Relaxed point defects in Zr7KLaO16 (R3)

Each is one defect in a periodic cell, named by the atoms that it adds and removes. Nearby atoms may have rearranged, and its site needn't be the most stable one. Unless it was free, the lattice is the bulk crystal's, which may come from another functional.

One interstitial He atom (HeKLaO16Zr7), relaxed in r2SCAN with the lattice free:
26
Lattice="6.429 -0.0077 -0.008 -9.6368 -5.5752 0.0094 16.0725 9.288 -8.981" pbc="T T T"
K 19.256 7.406 -8.973
O 8.154 3.816 -7.831
O 11.787 5.115 -7.844
O 15.299 7.617 -7.832
O 3.184 1.803 -6.39
O 9.6 5.514 -6.372
Zr 5.206 1.58 -5.866
Zr 8.775 3.654 -5.884
Zr 11.632 5.725 -5.899
O 7.371 2.113 -5.307
O 11.002 3.576 -5.305
O 13.658 5.267 -5.317
O -0.88 -1.679 -3.708
O 1.792 0.022 -3.702
O 5.427 1.462 -3.704
Zr 1.169 -2.099 -3.127
Zr 4.009 -0.083 -3.112
Zr 7.584 2.014 -3.128
O -3.245 -1.921 -2.654
O 3.191 1.81 -2.578
He -4.379 -3.443 -1.294
O -2.246 -4.16 -1.159
O 0.713 -1.565 -1.204
O 4.595 -0.02 -1.162
La -6.504 -3.768 -0.001
Zr -0.049 -0.065 -0.011
